Relaxed structures from a DFT study of N on O's site in amorphous InGaZnO4

They can include metastable forms and reference structures, such as a clean host or a free molecule. Learned potentials proposed many of the starting structures, and made any amorphous part.

A periodic cell (Ga24In24NO95Zn24, charge +1), relaxed in r2SCAN:
168
Lattice="12.9318 0 0 0 12.9318 0 0 0 12.9318" pbc="T T T"
O 11.197 1.637 0.042
O 4.62 8.684 0.173
Zn 10.992 6.036 0.291
Zn 2.738 9.014 0.281
O 0.044 6.197 0.402
In 6.401 7.242 0.364
O 1.611 11.916 0.532
O 7.794 5.65 0.633
O 2.6 1.58 0.694
O 5.237 1.052 0.917
Ga 1.361 2.925 0.923
Ga 3.188 5.575 0.905
Ga 0.234 10.79 1.044
O 1.061 9.098 1.065
In 5.589 10.282 1.156
O 4.911 5.907 1.349
In 10.951 3.262 1.356
Ga 8.671 11.59 1.648
Ga 0.516 7.453 1.671
Zn 10.388 8.588 1.739
O 8.887 3.177 1.825
O 6.861 8.742 1.834
Zn 2.703 12.771 1.826
O 2.282 4.219 1.872
O 6.864 11.855 1.937
O 12.85 2.681 2.017
O 10.782 5.258 2.102
O 4.08 11.327 2.319
O 9.682 0.002 2.449
O 2.018 6.617 2.416
O 9.572 10.194 2.442
In 8.69 5.351 2.477
O 12.615 11.003 2.772
In 5.399 0.205 2.95
O 12.169 8.023 2.876
Zn 5.365 5.35 3.062
O 9.374 7.402 3.063
In 8.78 1.622 3.285
O 3.154 0.778 3.401
Ga 1.475 4.882 3.431
Zn 10.923 11.661 3.431
O 6.714 1.728 3.498
In 8.007 8.96 3.536
O 7.122 5.037 3.796
O 2.386 9.05 3.789
Zn 0.41 9.563 3.829
Ga 12.818 2.34 3.861
In 11.116 6.47 3.944
Ga 3.639 10.467 3.926
Zn 3.304 2.599 4.009
O 10.978 2.628 3.993
Ga 2.868 7.322 3.96
O 12.735 5.195 4.193
O 4.623 6.851 4.184
O 1.482 3.199 4.268
O 4.606 3.921 4.27
O 5.231 9.668 4.305
O 0.218 0.692 4.582
O 9.529 5.19 4.77
Ga 1.971 0.254 4.939
O 2.191 5.866 4.947
In 6.506 3.183 4.999
O 2.526 11.447 4.998
O 5.317 12.447 4.964
O 8.201 10.284 5.093
O 7.204 7.659 5.154
O 8.624 2.352 5.322
O 10.66 12.045 5.282
Ga 10.105 3.503 5.361
Ga 5.383 8.182 5.389
Ga 7.827 5.887 5.474
Zn 6.469 11.042 5.545
Zn 4.463 5.432 5.744
O 0.253 9.512 5.735
O 3.019 1.516 5.865
Ga 0.537 5.486 5.943
O 11.739 6.748 6.073
Zn 12.098 12.856 6.245
N 6.433 4.944 6.373
Ga 9.466 11.122 6.373
Zn 1.573 10.716 6.555
In 4.715 0.518 6.66
O 4.235 7.442 6.697
Zn 8.05 1.231 6.82
O 6.188 2.035 6.835
O 0.451 3.862 6.809
Ga 12.814 8.133 6.796
O 7.834 12.19 6.826
O 5.98 9.54 6.857
O 1.024 12.597 6.915
O 10.513 3.825 7.085
O 8.659 6.544 7.09
In 7.903 8.596 7.079
O 9.774 9.366 7.084
In 2.214 2.849 7.226
O 3.504 4.524 7.252
O 1.051 6.667 7.346
In 10.477 5.897 7.606
O 6.712 4.77 7.846
Zn 2.948 6.317 7.907
O 2.504 10.02 8.031
O 10.433 11.622 7.993
O 11.805 1.035 8.069
In 4.324 9.057 8.101
In 5.156 3.502 8.223
O 3.908 1.821 8.372
In 12.115 3.165 8.366
O 5.045 12.293 8.351
O 12.424 8.532 8.515
Zn 10.861 9.809 8.697
O 8.611 1.017 8.757
In 7.077 12.257 8.817
In 0.803 0.091 8.935
Ga 10.325 0.243 8.923
O 7.152 7.917 8.924
Zn 7.72 6.071 8.966
O 1.219 2.372 9.055
O 11.655 5.198 9.134
Zn 0.126 6.562 9.229
O 3.035 7.627 9.288
O 0.153 11.134 9.64
In 1.326 9.37 9.651
Ga 4.375 0.636 9.755
O 4.237 4.285 9.915
O 7.753 10.727 9.946
O 9.39 6.198 10.008
O 5.094 9.437 10.053
O 11.107 2.847 10.218
O 2.957 12.379 10.226
Zn 7.823 2.005 10.276
Ga 6.908 9.123 10.285
O 6.212 0.712 10.364
O 1.301 5.352 10.351
O 8.273 3.833 10.549
Ga 10.078 4.486 10.536
O 10.282 9.367 10.531
In 2.314 3.532 10.6
O 10.37 12.614 10.699
O 0.257 7.87 10.917
O 0.213 0.597 11.015
Zn 4.06 10.877 11.006
In 4.022 7.814 11.095
O 3.6 1.765 11.21
Zn 9.272 7.724 11.248
Zn 9.273 10.886 11.16
Zn 12.103 11.781 11.163
O 2.638 9.574 11.323
Ga 12.191 2.151 11.531
Ga 5.016 4.707 11.515
O 5.545 6.426 11.459
Ga 1.032 6.432 11.79
O 7.559 8.434 11.847
Zn 11.765 8.902 11.76
In 2.088 0.334 11.929
O 0.745 3.117 12.119
O 8.112 1.587 12.245
O 5.356 11.419 12.317
Zn 9.753 0.567 12.402
O 5.915 3.361 12.355
O 10.325 4.423 12.408
In 6.618 0.101 12.524
O 3.447 4.144 12.511
O 2.648 6.861 12.576
In 7.99 3.705 12.723
O 11.912 10.643 12.671
O 8.63 11.858 12.749
Ga 4.342 2.355 12.89
O 10.517 7.847 12.904

A periodic cell (Ga24In24NO95Zn24, charge +1), relaxed in HSE06:
168
Lattice="12.9318 0 0 0 12.9318 0 0 0 12.9318" pbc="T T T"
O 11.157 1.664 0.015
O 4.637 8.664 0.184
Zn 11.017 6.019 0.312
Zn 2.748 8.989 0.263
O 0.053 6.232 0.376
In 6.386 7.228 0.374
O 1.624 11.932 0.513
O 2.553 1.593 0.663
O 7.739 5.61 0.682
O 5.144 0.985 0.912
Ga 1.33 2.946 0.901
Ga 3.18 5.579 0.892
Ga 0.26 10.799 1.033
O 1.087 9.113 1.079
In 5.596 10.243 1.202
In 10.918 3.246 1.379
O 4.892 5.902 1.36
Ga 0.533 7.467 1.658
Zn 10.397 8.58 1.734
Ga 8.666 11.576 1.653
O 2.247 4.237 1.845
Zn 2.781 12.788 1.766
O 8.869 3.165 1.866
O 6.86 8.716 1.869
O 6.862 11.859 1.938
O 12.824 2.672 1.992
O 10.775 5.245 2.124
O 4.092 11.307 2.34
O 2.025 6.628 2.405
O 9.567 10.182 2.436
In 8.698 5.365 2.486
O 9.659 12.93 2.451
O 12.61 11.002 2.75
O 12.175 8.017 2.854
In 5.404 0.189 2.971
Zn 5.382 5.356 3.066
O 9.386 7.397 3.071
In 8.746 1.595 3.287
O 3.184 0.787 3.378
Ga 1.475 4.884 3.416
Zn 10.917 11.653 3.413
O 6.694 1.735 3.486
In 8.031 8.951 3.548
Ga 12.82 2.326 3.831
O 7.144 5.042 3.805
O 2.389 9.04 3.807
Zn 0.41 9.569 3.818
In 11.135 6.471 3.93
Ga 2.886 7.315 3.943
Ga 3.624 10.458 3.941
Zn 3.307 2.612 4.008
O 10.986 2.616 3.979
O 1.478 3.19 4.22
O 12.754 5.214 4.188
O 4.64 6.862 4.183
O 4.628 3.916 4.267
O 5.213 9.679 4.348
O 0.241 0.684 4.548
O 9.552 5.197 4.796
Ga 1.998 0.27 4.876
O 2.219 5.85 4.916
In 6.513 3.188 4.996
O 2.544 11.472 5.013
O 5.345 12.471 4.983
O 8.194 10.305 5.067
O 7.221 7.664 5.171
O 8.617 2.332 5.305
Ga 10.1 3.481 5.333
O 10.641 12.045 5.264
Ga 5.398 8.18 5.395
Ga 7.836 5.886 5.478
Zn 6.459 11.028 5.561
Zn 4.494 5.426 5.742
O 0.257 9.563 5.721
O 3.007 1.513 5.864
Ga 0.574 5.502 5.925
O 11.766 6.807 6.019
Zn 12.099 12.828 6.195
N 6.458 4.932 6.376
Ga 9.453 11.131 6.364
Zn 1.578 10.757 6.575
In 4.711 0.538 6.658
O 4.271 7.43 6.7
Zn 8.021 1.233 6.834
O 6.175 2.053 6.825
O 0.482 3.875 6.78
Ga 12.843 8.171 6.769
O 7.841 12.187 6.848
O 5.995 9.521 6.885
O 0.969 12.612 6.937
O 10.511 3.796 7.051
O 8.679 6.539 7.096
In 7.903 8.584 7.099
O 9.742 9.39 7.084
In 2.218 2.849 7.226
O 3.512 4.515 7.246
O 1.09 6.721 7.279
In 10.512 5.872 7.478
O 6.7 4.768 7.825
Zn 2.961 6.326 7.88
O 2.522 10.004 8.022
O 10.463 11.639 7.973
O 11.746 1.104 8.11
In 4.327 9.036 8.108
In 5.145 3.509 8.221
O 5.06 12.323 8.333
O 3.912 1.822 8.372
In 12.118 3.247 8.355
O 12.482 8.616 8.482
Zn 10.856 9.804 8.68
O 8.57 1.005 8.788
In 7.062 12.236 8.828
In 0.653 0.176 8.907
Ga 10.286 0.241 8.917
O 11.757 5.301 8.941
Zn 7.762 6.056 8.942
O 1.202 2.4 9.037
O 7.224 7.905 8.95
Zn 0.176 6.627 9.188
O 3.076 7.611 9.278
In 1.345 9.436 9.655
O 0.209 11.207 9.683
Ga 4.371 0.632 9.761
O 4.254 4.257 9.925
O 7.746 10.717 9.949
O 5.119 9.397 10.048
O 9.393 6.105 10.059
O 11.121 2.982 10.226
Zn 7.76 1.943 10.347
O 1.32 5.374 10.337
Ga 6.925 9.103 10.303
O 3.065 12.338 10.322
O 6.185 0.666 10.408
O 10.277 9.349 10.518
In 2.302 3.553 10.598
O 8.185 3.764 10.666
Ga 9.946 4.424 10.651
O 10.355 12.618 10.694
O 0.281 7.903 10.888
O 0.192 0.657 11.013
In 4.032 7.792 11.087
Zn 4.119 10.836 11.05
O 3.55 1.788 11.191
Zn 9.27 10.874 11.156
Zn 12.098 11.818 11.177
Zn 9.28 7.689 11.251
O 2.67 9.543 11.311
Ga 12.168 2.209 11.533
Ga 5.002 4.683 11.533
O 5.527 6.398 11.484
Zn 11.762 8.9 11.748
Ga 1.037 6.458 11.763
In 2.066 0.329 11.893
O 7.564 8.389 11.854
O 0.715 3.171 12.109
O 8.057 1.54 12.331
Zn 9.729 0.55 12.415
O 5.857 3.334 12.419
O 5.435 11.33 12.355
O 3.419 4.15 12.502
O 10.275 4.407 12.489
In 6.59 0.054 12.579
O 2.646 6.867 12.568
O 11.946 10.641 12.656
In 7.908 3.65 12.822
O 8.647 11.827 12.762
Ga 4.286 2.329 12.884
O 10.528 7.829 12.898

A periodic cell (Ga24In24NO95Zn24, net moment 1 μB), relaxed in r2SCAN:
168
Lattice="12.9318 0 0 0 12.9318 0 0 0 12.9318" pbc="T T T"
O 10.559 7.836 -0.001
O 11.135 1.643 0.085
In 7.78 3.516 0.124
O 4.612 8.623 0.172
Zn 2.755 9.077 0.219
O 0.153 6.268 0.345
Zn 11.13 6.064 0.371
In 6.398 7.162 0.36
O 7.954 1.401 0.48
O 1.631 11.9 0.486
O 2.539 1.579 0.586
Ga 3.325 5.479 0.688
O 7.814 5.58 0.655
O 5.038 0.951 0.813
Ga 1.427 3.006 0.861
O 1.08 9.156 0.997
Ga 0.221 10.831 1.022
In 5.614 10.212 1.152
O 4.971 5.827 1.324
In 11.029 3.261 1.513
Ga 8.695 11.574 1.548
Ga 0.568 7.519 1.625
Zn 10.455 8.615 1.744
Zn 2.696 12.84 1.749
O 2.336 4.309 1.805
O 6.842 8.663 1.875
O 6.865 11.827 1.902
O 0.043 2.661 1.985
O 8.953 3.358 1.982
O 10.872 5.334 2.213
O 4.072 11.325 2.286
O 2 6.703 2.449
O 9.574 10.188 2.38
In 8.751 5.466 2.508
O 9.654 12.873 2.469
In 8.409 1.504 2.764
O 12.195 8.093 2.811
O 12.599 11.051 2.752
In 5.312 0.152 2.888
Zn 5.338 5.411 3.104
O 9.401 7.442 3.079
O 6.442 1.86 3.213
O 3.121 0.803 3.369
Ga 1.534 5.01 3.36
In 8.041 8.99 3.533
Zn 10.872 11.653 3.455
O 2.4 9.141 3.739
Ga 0.014 2.38 3.839
O 11.149 2.761 3.843
O 7.14 5.033 3.793
Zn 0.399 9.608 3.807
Ga 2.938 7.431 3.9
Ga 3.664 10.506 3.922
Zn 3.329 2.625 4.019
In 11.183 6.554 3.967
O 4.713 7.035 4.003
O 1.547 3.332 4.224
O 4.604 3.983 4.304
O 12.893 5.423 4.334
O 5.298 9.788 4.317
O 0.281 0.747 4.608
In 6.498 3.156 4.842
Ga 2.02 0.255 4.946
O 9.501 5.188 4.931
O 2.41 5.887 4.893
O 5.425 12.533 4.937
O 8.551 2.237 4.986
O 8.24 10.392 4.985
Ga 10.036 3.355 5.143
O 2.631 11.481 5.075
O 7.265 7.641 5.217
Ga 5.448 8.255 5.33
O 10.719 11.961 5.34
Ga 7.654 5.809 5.512
Zn 6.505 11.051 5.565
O 0.289 9.53 5.705
O 3.077 1.519 5.848
Zn 4.228 5.635 5.802
Ga 0.899 5.381 5.981
O 11.322 7.132 5.983
Zn 12.13 12.871 6.217
N 6.108 4.95 6.347
Ga 9.422 11.098 6.383
O 4.198 7.552 6.494
In 4.822 0.584 6.639
Zn 8.101 1.221 6.639
Zn 1.585 10.709 6.569
O 6.291 2.11 6.69
Ga 12.688 8.143 6.715
O 0.53 3.76 6.773
O 7.827 12.204 6.806
O 10.47 3.546 6.9
O 6.042 9.499 6.909
O 1.023 12.599 6.938
In 10.358 5.667 7.123
O 9.631 9.361 7.145
O 3.295 4.581 7.237
In 7.859 8.415 7.234
In 2.281 2.744 7.307
O 8.373 6.2 7.287
O 0.883 6.688 7.263
In 5.256 3.745 7.979
In 4.264 8.938 8.046
O 11.768 1.049 8.066
O 2.522 10.045 8.064
O 10.291 11.631 8.077
O 4.103 1.948 8.324
In 12.089 3.227 8.292
O 5.156 12.405 8.356
O 12.417 8.666 8.452
O 8.56 1.159 8.644
Zn 2.736 5.855 8.636
Zn 10.772 9.798 8.713
O 11.525 5.298 8.763
In 7.179 12.311 8.835
In 0.681 0.134 8.941
Ga 10.25 0.323 8.905
O 1.232 2.31 9.07
Zn 12.768 6.686 9.131
O 7.283 7.777 9.122
Zn 7.734 5.892 9.283
O 3.07 7.583 9.277
O 6.677 4.179 9.517
In 1.285 9.426 9.632
Ga 4.452 0.701 9.723
O 3.996 4.471 9.728
O 0.13 11.204 9.739
O 7.754 10.707 9.923
Zn 7.518 2.348 9.974
O 5.123 9.37 9.99
O 11.278 2.964 10.207
O 1.277 5.391 10.153
O 3.078 12.371 10.205
Ga 6.925 9.114 10.34
O 6.312 0.762 10.444
O 9.261 5.87 10.498
O 10.222 9.306 10.549
In 2.278 3.513 10.611
O 10.269 12.76 10.708
O 0.209 7.87 10.835
Ga 10.089 4.27 10.9
Zn 4.113 10.846 10.915
Ga 5.332 4.597 10.996
O 0.189 0.656 11.07
O 3.596 1.78 11.101
In 4.074 7.784 11.081
Zn 9.288 10.899 11.131
Zn 12.004 11.913 11.219
O 8.749 3.011 11.269
O 2.661 9.559 11.263
O 5.577 6.35 11.423
Zn 9.241 7.631 11.391
Ga 12.181 2.222 11.633
Ga 1.05 6.446 11.67
Zn 11.745 8.924 11.745
In 2.105 0.286 11.851
O 7.54 8.437 11.929
O 0.737 3.235 12.097
O 5.9 3.273 12.163
Zn 9.544 0.82 12.343
O 5.413 11.29 12.275
O 3.45 4.049 12.412
O 2.682 6.804 12.465
In 6.574 0.031 12.578
O 10.84 4.367 12.572
O 11.888 10.663 12.653
O 8.61 11.853 12.662
Ga 4.308 2.354 12.782

A periodic cell (Ga24In24NO95Zn24, net moment 1 μB), relaxed in HSE06:
168
Lattice="12.9318 0 0 0 12.9318 0 0 0 12.9318" pbc="T T T"
O 11.121 1.662 0.071
In 7.758 3.505 0.138
O 4.629 8.618 0.166
Zn 2.759 9.049 0.197
O 0.163 6.318 0.327
Zn 11.156 6.068 0.388
In 6.393 7.151 0.367
O 7.93 1.397 0.481
O 1.654 11.912 0.47
O 2.52 1.586 0.56
Ga 3.332 5.468 0.681
O 7.789 5.557 0.684
O 5.001 0.929 0.815
Ga 1.423 3.019 0.851
O 1.113 9.17 1.03
Ga 0.254 10.841 1.018
In 5.618 10.195 1.169
O 4.962 5.83 1.336
In 11.024 3.267 1.506
Ga 0.576 7.537 1.633
Ga 8.68 11.568 1.555
Zn 10.447 8.61 1.741
Zn 2.781 12.857 1.694
O 2.301 4.337 1.798
O 6.84 8.654 1.885
O 6.86 11.813 1.917
O 0.03 2.662 1.965
O 8.956 3.348 1.975
O 10.862 5.331 2.221
O 4.088 11.313 2.304
O 9.557 10.18 2.373
In 8.749 5.455 2.514
O 1.973 6.712 2.489
O 9.643 12.871 2.458
O 12.599 11.051 2.735
In 8.423 1.504 2.759
O 12.186 8.091 2.803
In 5.331 0.126 2.913
Zn 5.332 5.412 3.12
O 9.393 7.43 3.075
O 6.466 1.821 3.213
O 3.149 0.808 3.355
Ga 1.516 5.015 3.369
Zn 10.87 11.65 3.434
In 8.045 8.976 3.533
Ga 0.007 2.362 3.812
O 11.148 2.752 3.839
O 7.145 5.015 3.803
O 2.397 9.133 3.776
Zn 0.399 9.62 3.808
Ga 2.929 7.422 3.93
Ga 3.653 10.499 3.935
Zn 3.316 2.637 4.021
In 11.182 6.562 3.959
O 4.702 7.033 4.009
O 1.528 3.324 4.2
O 4.626 3.957 4.3
O 12.883 5.432 4.35
O 5.282 9.787 4.337
O 0.299 0.737 4.586
In 6.503 3.141 4.81
Ga 2.042 0.265 4.892
O 9.5 5.188 4.918
O 2.406 5.866 4.903
O 8.554 2.246 4.984
O 8.226 10.374 4.979
O 5.426 12.534 4.956
Ga 10.039 3.362 5.132
O 2.627 11.493 5.076
O 7.258 7.629 5.219
Ga 5.446 8.25 5.329
O 10.699 11.954 5.32
Ga 7.66 5.801 5.514
Zn 6.496 11.034 5.575
O 0.268 9.565 5.704
Zn 4.226 5.647 5.828
O 3.058 1.511 5.858
Ga 0.89 5.396 5.99
O 11.298 7.167 5.96
Zn 12.133 12.834 6.18
N 6.107 4.96 6.36
Ga 9.413 11.096 6.373
O 4.183 7.567 6.478
In 4.814 0.6 6.634
Zn 8.08 1.214 6.629
Zn 1.583 10.726 6.582
O 6.281 2.123 6.655
Ga 12.665 8.176 6.703
O 0.556 3.782 6.8
O 7.831 12.198 6.81
O 10.49 3.578 6.877
O 6.037 9.473 6.92
O 0.976 12.591 6.965
In 10.371 5.689 7.096
O 0.856 6.73 7.231
In 7.85 8.403 7.226
O 9.597 9.374 7.152
In 2.288 2.744 7.317
O 3.322 4.561 7.257
O 8.392 6.202 7.275
In 5.267 3.73 7.972
In 4.26 8.916 8.05
O 11.727 1.091 8.085
O 2.516 10.004 8.06
O 10.31 11.639 8.057
O 4.117 1.945 8.319
In 12.078 3.262 8.286
O 5.171 12.43 8.339
O 12.415 8.703 8.441
O 8.537 1.142 8.648
O 11.548 5.332 8.715
Zn 2.793 5.808 8.69
Zn 10.75 9.795 8.708
In 7.17 12.302 8.83
In 0.596 0.181 8.927
Ga 10.229 0.316 8.902
O 1.235 2.312 9.066
Zn 12.799 6.707 9.1
O 7.306 7.773 9.115
Zn 7.76 5.886 9.269
O 3.15 7.539 9.275
O 6.673 4.17 9.509
In 1.278 9.472 9.638
Ga 4.461 0.7 9.728
O 4.001 4.431 9.748
O 0.17 11.251 9.766
O 7.739 10.71 9.923
Zn 7.519 2.333 9.989
O 5.138 9.353 9.987
O 11.281 3.013 10.21
O 1.298 5.397 10.161
Ga 6.935 9.102 10.333
O 3.155 12.353 10.266
O 6.306 0.751 10.459
O 9.274 5.867 10.495
In 2.268 3.507 10.625
O 10.216 9.318 10.553
O 10.265 12.754 10.703
O 0.228 7.891 10.811
Ga 10.073 4.272 10.931
Zn 4.149 10.816 10.948
Ga 5.351 4.583 10.986
O 0.185 0.683 11.07
O 3.578 1.786 11.089
In 4.1 7.774 11.082
Zn 9.27 10.91 11.128
O 2.676 9.53 11.245
Zn 12.007 11.931 11.231
O 8.727 3.028 11.287
O 5.572 6.328 11.44
Zn 9.244 7.631 11.393
Ga 12.172 2.245 11.629
Ga 1.068 6.475 11.657
Zn 11.741 8.926 11.74
In 2.095 0.283 11.826
O 7.531 8.41 11.921
O 0.725 3.251 12.095
O 5.883 3.272 12.179
O 5.449 11.267 12.308
Zn 9.542 0.797 12.37
O 3.424 4.029 12.432
O 2.694 6.804 12.467
In 6.556 0.028 12.596
O 10.84 4.375 12.588
O 11.93 10.662 12.647
O 8.609 11.859 12.675
Ga 4.289 2.341 12.771
O 10.561 7.832 12.926

A periodic cell (Ga24In24NO95Zn24, charge -1), relaxed in r2SCAN:
168
Lattice="12.9318 0 0 0 12.9318 0 0 0 12.9318" pbc="T T T"
O 10.532 7.824 0.022
O 11.096 1.649 0.097
O 4.621 8.632 0.12
In 7.745 3.512 0.17
Zn 2.75 8.998 0.205
In 6.406 7.169 0.33
Zn 11.163 6.074 0.418
O 0.184 6.301 0.41
O 7.916 1.399 0.511
O 1.611 11.888 0.476
O 2.513 1.588 0.639
Ga 3.325 5.48 0.691
O 7.819 5.583 0.663
O 5.025 0.968 0.85
Ga 1.422 3.052 0.876
O 1.061 9.129 0.957
Ga 0.219 10.807 1.033
In 5.574 10.204 1.17
O 4.972 5.858 1.28
In 11.019 3.262 1.534
Ga 8.671 11.58 1.564
Ga 0.613 7.528 1.731
O 2.229 4.427 1.808
Zn 10.449 8.618 1.771
O 6.836 8.653 1.848
Zn 2.656 12.805 1.764
O 6.839 11.816 1.902
O 0.028 2.617 1.972
O 8.944 3.357 1.998
O 10.869 5.334 2.243
O 4.057 11.338 2.295
O 9.546 10.189 2.393
In 8.741 5.473 2.54
O 9.632 12.868 2.495
O 1.954 6.789 2.72
In 8.414 1.516 2.83
O 12.169 8.115 2.836
O 12.594 11.055 2.759
In 5.293 0.141 2.906
Zn 5.35 5.448 3.056
O 9.393 7.449 3.093
O 6.444 1.814 3.277
O 3.058 0.728 3.398
Ga 1.528 5.071 3.445
In 7.997 8.965 3.534
Zn 10.856 11.636 3.461
O 2.396 9.197 3.642
Ga 12.926 2.359 3.831
O 11.13 2.745 3.843
O 7.126 5.056 3.777
Zn 0.43 9.627 3.813
Zn 3.24 2.564 3.91
Ga 3.681 10.504 3.946
O 4.52 3.895 4.033
In 11.169 6.566 3.999
O 4.661 6.926 4.12
O 1.504 3.335 4.208
O 5.378 9.792 4.187
Ga 2.891 7.545 4.323
O 12.857 5.427 4.434
O 0.26 0.737 4.638
In 6.399 3.18 4.858
Ga 1.991 0.221 5.007
O 8.548 2.231 4.995
O 9.488 5.181 4.952
O 2.394 5.82 5.043
O 8.233 10.336 5.018
O 5.381 12.482 4.951
Ga 10.019 3.358 5.146
O 7.213 7.61 5.23
O 2.674 11.466 5.156
Ga 5.393 8.28 5.267
O 10.705 11.94 5.35
Zn 6.508 11.034 5.528
Zn 4.248 5.283 5.58
Ga 7.548 5.761 5.59
O 0.31 9.498 5.713
O 3.062 1.506 5.862
O 11.263 7.183 6.006
O 3.667 8.223 6.042
Ga 0.868 5.354 6.07
Zn 12.105 12.863 6.242
N 6.048 4.839 6.293
Ga 9.409 11.088 6.404
Zn 8.08 1.202 6.619
Zn 1.587 10.671 6.593
In 4.796 0.553 6.653
O 6.285 2.027 6.701
Ga 12.647 8.151 6.745
O 0.536 3.722 6.832
O 7.806 12.177 6.813
O 10.476 3.534 6.904
O 5.973 9.384 6.874
O 1 12.58 6.96
In 10.357 5.658 7.11
O 3.311 4.532 7.25
In 7.849 8.385 7.205
O 9.601 9.373 7.189
O 8.398 6.217 7.308
O 0.821 6.695 7.316
In 2.298 2.711 7.351
In 5.319 3.748 7.962
In 4.161 9.021 7.961
O 11.761 1.045 8.095
O 10.288 11.644 8.082
O 2.432 10.112 8.185
In 12.067 3.217 8.317
O 4.12 1.938 8.351
O 5.123 12.368 8.382
O 12.379 8.695 8.478
O 8.547 1.155 8.648
Zn 2.792 5.771 8.656
Zn 10.731 9.814 8.75
O 11.515 5.292 8.769
In 7.155 12.328 8.843
Ga 10.236 0.326 8.924
In 0.678 0.129 8.972
O 1.239 2.289 9.117
O 3.293 7.491 9.133
O 7.287 7.787 9.115
Zn 12.767 6.666 9.157
Zn 7.753 5.9 9.257
O 6.716 4.165 9.553
Ga 4.432 0.695 9.744
In 1.163 9.486 9.692
O 4.013 4.425 9.767
O 0.033 11.241 9.785
O 5.103 9.417 9.945
O 7.745 10.723 9.921
Zn 7.534 2.335 9.992
O 11.248 2.965 10.229
O 1.31 5.419 10.186
O 3.021 12.382 10.22
Ga 6.9 9.13 10.308
O 6.299 0.763 10.459
O 9.245 5.865 10.524
In 2.277 3.508 10.643
O 10.202 9.316 10.583
O 10.222 12.778 10.728
Ga 10.069 4.273 10.942
O 0.172 7.855 10.855
Zn 4.067 10.838 10.906
Ga 5.397 4.595 10.967
In 4.1 7.784 11.015
O 0.16 0.668 11.108
O 3.592 1.766 11.142
O 2.639 9.491 11.226
Zn 9.252 10.899 11.159
O 8.743 2.992 11.323
Zn 11.948 11.959 11.289
O 5.593 6.352 11.397
Zn 9.22 7.63 11.405
Ga 12.157 2.238 11.663
Ga 1.045 6.461 11.716
Zn 11.713 8.92 11.789
In 2.08 0.317 11.883
O 7.524 8.46 11.904
O 0.718 3.242 12.107
O 5.866 3.302 12.205
Zn 9.49 0.867 12.341
O 5.342 11.312 12.293
O 3.368 4.008 12.484
O 2.701 6.817 12.462
In 6.541 0.023 12.607
O 10.876 4.381 12.588
O 11.863 10.664 12.682
O 8.578 11.858 12.678
Ga 4.288 2.358 12.821
